Relaxed surfaces of NbNOF6 (P42cm)

Miller indices refer to the conventional cell with roughly a = 5.1 Å, c = 9.7 Å. A slab's termination, or an adsorbate's site, needn't be the most stable one. Unless it was free, the lattice is the bulk crystal's, which may come from another functional.

A (102) slab (36 F, 6 N, 6 Nb and 6 O atoms), relaxed in r2SCAN+rVV10 with the first 18 atoms held:
54
Lattice="5.2267 0 0 0 14.1531 0 0 0 25.0934" pbc="T T F"
F 4.282 5.564 10.914
F 0.945 12.641 10.914
F 1.346 6.789 11.661
F 3.88 13.866 11.661
N 2.613 1.775 12.041
N 2.613 8.852 12.041
F 0.945 4.168 12.187
F 4.282 11.245 12.187
Nb 0 5.769 12.539
Nb 0 12.845 12.539
O 2.613 2.496 12.831
O 2.613 9.573 12.831
F 0.979 0.31 12.86
F 4.248 7.387 12.86
F 3.88 4.801 13.476
F 1.346 11.877 13.476
F 0.979 5.941 14.18
F 4.248 13.017 14.18
F 0.729 2.674 7.266
F 4.497 9.751 7.266
F 3.821 3.955 8.337
F 1.406 11.031 8.337
F 4.127 1.172 8.437
F 1.1 8.248 8.437
N 2.299 5.696 8.571
N 2.928 12.773 8.571
Nb 5.132 2.691 8.943
Nb 0.095 9.768 8.943
F 1.005 4.234 9.413
O 2.589 6.322 9.391
F 4.222 11.31 9.413
O 2.638 13.399 9.391
F 1.263 1.619 9.719
F 3.963 8.696 9.719
F 4.23 2.695 10.633
F 0.996 9.771 10.633
F 4.295 1.697 14.394
F 0.931 8.773 14.394
F 1.206 3.081 14.99
F 4.02 10.158 14.99
F 1.17 0.481 15.736
N 2.364 4.796 15.684
F 4.057 7.557 15.736
N 2.863 11.872 15.684
Nb 0 1.925 16.034
Nb 0 9.002 16.034
F 4.076 3.463 16.342
F 1.15 10.539 16.342
O 1.972 5.137 16.626
O 3.255 12.214 16.626
F 4.065 0.798 16.975
F 1.162 7.874 16.975
F 0.977 2.542 17.519
F 4.25 9.619 17.519

A (110) slab (36 F, 6 N, 6 Nb and 6 O atoms), relaxed in r2SCAN+rVV10 with the first 20 atoms held:
54
Lattice="7.3916 0 0 0 9.5414 0 0 0 25.9792" pbc="T T F"
F 3.696 0.01 11.086
F 0 0.01 11.198
F 3.696 6.069 11.605
F 3.696 3.403 11.654
F 2.311 1.299 12.99
F 5.08 1.299 12.99
N 0 1.681 12.99
O 0 2.751 12.99
Nb 3.696 4.742 12.99
F 1.792 4.781 12.99
F 5.6 4.781 12.99
N 0 6.452 12.99
O 0 7.522 12.99
F 2.36 8.174 12.99
F 5.032 8.174 12.99
Nb 3.696 9.512 12.99
F 3.696 3.403 14.326
F 3.696 6.069 14.374
F 0 0.01 14.782
F 3.696 0.01 14.893
F 0 9.004 7.455
F 0 3.245 7.867
F 0 5.944 8.039
O 3.696 6.932 9.037
F 1.406 0.996 9.146
F 5.985 0.996 9.146
N 3.696 1.313 9.185
Nb 0 4.507 9.245
F 1.929 4.511 9.224
F 5.463 4.511 9.224
Nb 0 9.215 9.307
O 3.696 2.362 9.407
N 3.696 5.947 9.468
F 1.363 7.923 9.562
F 6.029 7.923 9.562
F 0 3.118 10.55
F 0 5.732 10.733
F 0 5.732 15.246
F 0 3.118 15.43
F 1.363 7.923 16.417
F 6.029 7.923 16.417
N 3.696 5.947 16.511
O 3.696 2.362 16.572
Nb 0 4.507 16.734
Nb 0 9.215 16.672
F 1.406 0.996 16.833
F 5.985 0.996 16.833
N 3.696 1.313 16.795
F 1.929 4.511 16.755
F 5.463 4.511 16.755
O 3.696 6.932 16.942
F 0 5.944 17.94
F 0 3.245 18.112
F 0 9.004 18.525

A (103) slab (48 F, 8 N, 8 Nb and 8 O atoms), relaxed in r2SCAN+rVV10 with the first 31 atoms held:
72
Lattice="5.2267 0 0 0 18.3548 0 0 0 27.5672" pbc="T T F"
F 4.282 3.071 11.465
Nb 0 14.37 11.741
N 2.613 17.491 11.844
F 0.979 7.279 12.026
F 0.945 1.457 12.448
F 1.346 4.13 12.434
F 0.979 15.896 12.367
F 1.346 13.24 12.475
F 0.945 10.016 12.824
O 2.613 18.047 12.758
Nb 0 2.96 13.1
N 2.613 6.081 13.203
F 4.248 14.224 13.385
F 4.248 4.486 13.725
F 3.88 1.83 13.833
F 4.282 8.402 13.806
F 3.88 11.075 13.792
O 2.613 6.637 14.116
F 4.282 16.961 14.182
Nb 0 9.905 14.458
N 2.613 13.026 14.561
F 0.979 2.814 14.743
F 0.979 11.431 15.084
F 1.346 8.775 15.192
F 0.945 15.347 15.165
F 1.346 18.02 15.151
F 0.945 5.551 15.541
O 2.613 13.582 15.475
Nb 0 16.85 15.817
N 2.613 1.616 15.92
F 4.248 9.759 16.102
F 0.858 0.763 7.491
F 4.045 17.55 8.28
F 3.889 1.959 8.558
F 4.382 7.791 8.745
Nb 5.076 0.524 9.037
N 2.185 3.412 9.044
F 1.011 6.11 9.611
F 0.969 2.013 9.807
O 2.531 3.987 9.889
F 1.363 8.86 9.943
F 1.104 17.75 9.867
F 0.897 14.41 10.108
Nb 0.044 7.538 10.366
N 2.894 10.544 10.435
F 4.064 0.428 10.688
F 3.92 6.39 11.04
F 4.214 9.015 11.1
F 4.291 12.823 11.129
F 3.869 15.549 11.152
O 2.574 11.038 11.331
F 4.01 6.793 16.371
F 4.269 0.048 16.468
F 4.094 4.105 16.624
F 3.85 15.749 16.591
O 2.566 2.133 16.858
Nb 0.014 5.507 17.185
F 4.106 12.285 17.155
N 2.883 8.4 17.317
F 1.11 13.495 17.524
F 0.928 16.764 17.482
F 1.126 6.968 17.779
F 1.232 10.755 17.82
F 1.18 4.231 17.924
O 3.253 8.539 18.319
N 2.844 14.581 18.361
Nb 0.158 12.115 18.536
F 4.241 5.789 18.76
O 2.449 15.296 19.066
F 4.348 10.853 19.449
F 4.386 13.579 19.413
F 1.418 12.475 19.889

A (113) slab (60 F, 10 N, 10 Nb and 10 O atoms), relaxed in r2SCAN+rVV10 with the first 40 atoms held:
90
Lattice="7.3916 0 0 3.6958 14.6277 0 0 0 28.7498" pbc="T T F"
O 7.392 2.105 11.915
F 6.007 7.071 12.019
F 8.776 7.071 12.019
F 3.696 10.232 12.075
F 3.696 4.872 12.211
Nb 3.696 12.118 12.218
F 5.6 12.144 12.248
F 9.184 12.144 12.248
F 7.392 4.787 12.284
N 3.696 7.32 12.309
F 3.696 14.033 12.321
F 2.36 2.53 12.409
F 5.032 2.53 12.409
F 7.392 9.456 12.743
O 3.696 8.018 13.12
Nb 3.696 3.403 13.423
N 7.392 13.234 13.514
F 3.696 11.935 14.128
O 7.392 13.931 14.325
F 2.311 4.269 14.43
F 5.08 4.269 14.43
F 7.392 7.431 14.486
F 7.392 2.071 14.622
Nb 7.392 9.316 14.629
F 3.696 1.986 14.695
N 7.392 4.519 14.72
F 5.488 9.342 14.659
F 9.295 9.342 14.659
F 7.392 11.232 14.732
F 5.032 14.357 14.82
F 9.751 14.357 14.82
F 3.696 6.655 15.153
O 7.392 5.217 15.531
Nb 7.392 0.602 15.834
N 3.696 10.432 15.925
F 7.392 9.133 16.538
O 3.696 11.13 16.736
F 1.385 1.468 16.841
F 6.007 1.468 16.841
F 3.696 4.629 16.897
F 3.696 9.504 6.792
F 3.696 0.719 7.957
F 2.409 7.403 8.066
F 4.983 7.403 8.066
Nb 3.696 8.717 8.474
N 3.696 4.249 8.825
F 5.12 9.894 9.057
F 9.664 9.894 9.057
N 7.392 10.074 9.448
O 3.696 5.069 9.514
F 7.392 13.265 9.562
Nb 3.696 0.491 9.805
F 1.818 0.706 9.922
F 5.574 0.706 9.922
F 3.696 2.491 9.95
F 7.392 7.746 9.868
F 6.08 5.303 9.997
F 8.703 5.303 9.997
F 3.696 8.072 10.306
O 7.392 10.602 10.381
F 3.696 12.274 10.36
Nb 7.392 6.232 11.01
N 7.392 1.289 11.218
F 3.696 0.163 11.71
Nb 3.696 6.513 17.028
F 1.777 6.569 17.013
F 5.614 6.569 17.013
N 3.696 1.676 17.142
F 3.696 8.449 17.133
F 6.052 11.8 17.163
F 8.731 11.8 17.163
F 3.696 13.839 17.186
F 7.392 3.954 17.69
F 7.392 14.068 17.845
O 3.696 2.38 17.949
N 7.392 6.807 18.374
Nb 7.392 12.237 18.411
O 7.392 7.777 18.845
F 3.696 6.478 18.908
F 7.392 1.567 19.243
F 7.392 10.543 19.212
F 1.888 3.41 19.433
F 5.503 3.41 19.433
N 3.696 13.197 19.422
Nb 7.392 3.451 19.537
F 5.977 12.753 19.638
F 8.807 12.753 19.638
F 7.392 5.374 19.932
O 3.696 14.017 20.112
F 7.392 3.206 21.392

A (111) slab (48 F, 8 N, 8 Nb and 8 O atoms), relaxed in r2SCAN+rVV10 with the first 36 atoms held:
72
Lattice="7.3916 0 0 3.6958 10.2322 0 0 0 30.3609" pbc="T T F"
F 3.696 2.155 11.754
O 3.696 8.793 11.847
F 3.696 5.59 12.528
Nb 3.696 0.417 12.566
F 1.792 0.453 12.58
F 5.6 0.453 12.58
F 7.392 5.549 12.632
N 7.392 2.012 13.183
F 7.392 8.918 13.328
O 7.392 3.009 13.57
F 2.36 3.617 13.805
F 5.032 3.617 13.805
F 3.696 1.155 14.336
Nb 3.696 4.865 14.289
F 3.696 8.549 14.283
F 2.311 6.104 14.768
F 5.08 6.104 14.768
N 7.392 6.46 14.907
F 7.392 0.82 15.2
O 7.392 7.458 15.293
F 7.392 4.255 15.974
Nb 3.696 9.314 16.012
F 5.6 9.351 16.026
F 9.184 9.351 16.026
F 3.696 4.214 16.078
N 3.696 0.677 16.63
F 3.696 7.583 16.774
O 3.696 1.674 17.016
F 1.336 2.282 17.252
F 6.056 2.282 17.252
Nb 7.392 3.53 17.735
F 7.392 7.214 17.729
F 3.696 10.052 17.783
F 6.007 4.769 18.215
F 8.776 4.769 18.215
N 3.696 5.125 18.353
F 7.392 0.962 7.488
F 7.392 3.472 8.486
F 7.392 6.901 9.086
Nb 7.392 1.73 9.174
F 1.903 1.797 9.271
F 5.489 1.797 9.271
N 3.696 3.041 9.735
O 3.696 4.115 9.798
F 3.696 10.203 9.93
F 6.029 4.939 10.427
F 8.755 4.939 10.427
Nb 7.392 6.193 10.801
F 7.392 9.893 10.87
F 7.392 2.383 11.038
N 3.696 7.888 11.277
F 5.996 7.418 11.353
F 8.788 7.418 11.353
F 7.392 9.678 18.645
O 3.696 6.136 18.708
F 5.474 7.929 19.532
F 9.31 7.929 19.532
Nb 7.392 7.957 19.462
F 7.392 2.921 19.595
N 3.696 9.416 19.735
F 3.696 3.364 19.933
F 7.392 6.229 20.261
O 7.392 0.053 20.372
F 2.339 1.075 20.495
F 5.052 1.075 20.495
F 7.392 8.778 21.162
Nb 3.696 2.069 21.348
N 7.392 3.388 21.746
O 7.392 4.449 21.911
F 2.294 3.155 22.147
F 5.098 3.155 22.147
F 3.696 1.028 22.895

A (112) slab (48 F, 8 N, 8 Nb and 8 O atoms), relaxed in r2SCAN+rVV10 with the first 26 atoms held:
72
Lattice="7.3916 0 0 0 12.0695 0 0 0 27.3286" pbc="T T F"
F 3.696 10.925 11.906
Nb 0 2.993 12.188
Nb 3.696 9.028 12.188
F 1.792 9.059 12.212
F 5.6 9.059 12.212
F 3.696 7.151 12.424
F 1.385 4.043 13.001
F 6.007 4.043 13.001
N 3.696 4.345 13.235
F 0 6.525 13.233
N 0 10.38 13.235
F 3.696 1.927 13.628
F 0 1.858 13.717
O 3.696 5.191 13.89
O 0 11.226 13.89
F 3.696 9.23 14.095
F 2.36 11.741 14.29
F 5.032 11.741 14.29
F 0 8.662 14.828
Nb 3.696 0.73 15.109
Nb 0 6.764 15.109
F 1.904 6.796 15.133
F 5.488 6.796 15.133
F 0 4.888 15.346
F 2.311 1.779 15.922
F 5.08 1.779 15.922
F 3.696 5.037 7.395
F 0 10.98 7.59
F 0 1.059 9.236
F 2.424 3.382 9.222
F 4.967 3.382 9.222
Nb 3.696 4.774 9.226
F 2.265 6.055 9.441
F 5.127 6.055 9.441
Nb 0 11.265 9.418
F 1.916 11.353 9.541
F 5.475 11.353 9.541
N 3.696 0.753 9.607
N 0 6.388 9.739
F 0 9.38 9.691
F 3.696 8.738 10.355
O 3.696 1.079 10.625
O 0 7.067 10.568
F 0 4.216 10.747
F 3.696 4.736 11.184
F 0 11.398 11.397
F 1.362 1.903 11.491
F 6.03 1.903 11.491
N 3.696 8.101 15.785
N 0 1.803 15.926
F 3.696 4.223 16.262
O 0 2.736 16.459
O 3.696 8.782 16.621
F 3.696 11.692 16.742
F 0 7.099 17.056
F 1.349 9.667 17.152
F 6.043 9.667 17.152
F 0 12.015 17.472
F 3.696 6.265 17.911
Nb 3.696 4.372 18.132
F 1.771 4.303 18.183
F 5.621 4.303 18.183
Nb 0 10.296 18.303
F 3.696 2.492 18.39
N 0 5.615 18.485
N 3.696 11.381 18.875
O 3.696 0.262 19.375
F 0 8.724 19.353
F 1.405 10.983 19.449
F 5.986 10.983 19.449
O 0 6.078 19.461
F 3.696 4.675 20

A (211) slab (60 F, 10 N, 10 Nb and 10 O atoms), relaxed in r2SCAN+rVV10 with the first 40 atoms held:
90
Lattice="10.8792 0 0 5.0221 10.5531 0 0 0 28.3096" pbc="T T F"
F 10.241 4.814 11.838
F 4.84 4.874 11.804
F 0.928 0.027 11.931
O 3.668 7.314 11.871
F 2.531 3.505 12.123
F 14.059 9.975 12.236
Nb 8.343 1.207 12.345
F 7.623 2.953 12.437
F 8.304 9.476 12.52
F 4.853 2.383 12.802
N 6.914 5.77 12.752
F 6.057 8.06 12.905
F 11.535 8.121 12.87
O 7.852 5.323 13.007
F 9.977 1.884 13.086
Nb 6.67 9.769 13.48
N 11.098 3.779 13.887
F 9.226 7.149 13.887
F 7.73 0.832 14.109
F 2.329 0.892 14.074
O 12.036 3.332 14.142
F 3.439 6.597 14.201
F 5.042 10.076 14.393
F 11.548 5.993 14.506
Nb 10.854 7.778 14.615
F 10.134 9.524 14.707
F 5.793 5.494 14.791
N 4.403 1.788 15.022
F 9.024 4.138 15.141
F 7.364 8.954 15.072
F 3.546 4.078 15.175
O 5.341 1.341 15.277
F 12.489 8.455 15.357
Nb 4.158 5.787 15.75
F 6.715 3.167 16.157
N 13.609 10.35 16.157
F 4.84 7.463 16.345
F 10.241 7.403 16.379
O 14.547 9.903 16.412
F 11.807 2.615 16.471
F 5.889 7.551 7.259
F 8.346 7.254 8.348
F 11.522 5.977 8.485
F 6.375 5.247 8.619
Nb 6.563 7.06 8.923
N 10.916 1.861 9.287
F 9.248 4.766 9.38
F 6.761 9.016 9.352
O 0.78 1.15 9.612
F 3.504 4.081 9.657
F 4.85 7.29 9.723
O 9.384 9.504 9.834
F 11.609 3.657 9.885
Nb 10.803 5.466 10.122
F 5.759 2.756 10.312
N 8.46 9.837 10.28
F 10.12 7.157 10.525
F 3.391 1.541 10.562
F 9.12 1.54 10.621
F 7.26 6.71 10.715
F 12.485 5.954 10.984
Nb 4.165 3.212 11.167
N 13.665 7.726 11.426
F 6.763 0.537 11.599
F 13.446 6.086 16.718
F 9.052 2.028 16.843
Nb 8.347 3.815 16.891
F 7.673 5.596 16.935
F 3.3 1.51 17.027
N 6.938 8.504 17.056
F 4.923 5.004 17.362
O 7.808 8.022 17.461
F 1.019 0.155 17.655
F 6.587 0.468 17.672
F 9.941 4.47 17.69
Nb 1.681 1.895 18.05
F 12.16 8.498 18.156
F 2.529 3.616 18.415
O 5.098 2.663 18.492
N 11.094 6.774 18.499
F 9.644 9.481 18.508
F 7.577 3.507 18.604
O 11.829 5.991 18.562
N 4.699 3.564 18.92
F 11.112 2.342 19.122
Nb 11.338 9.966 19.238
F 2.672 1.244 19.517
F 13.09 10.332 19.79
F 5.605 0.83 20.232
F 11.103 8.591 20.514
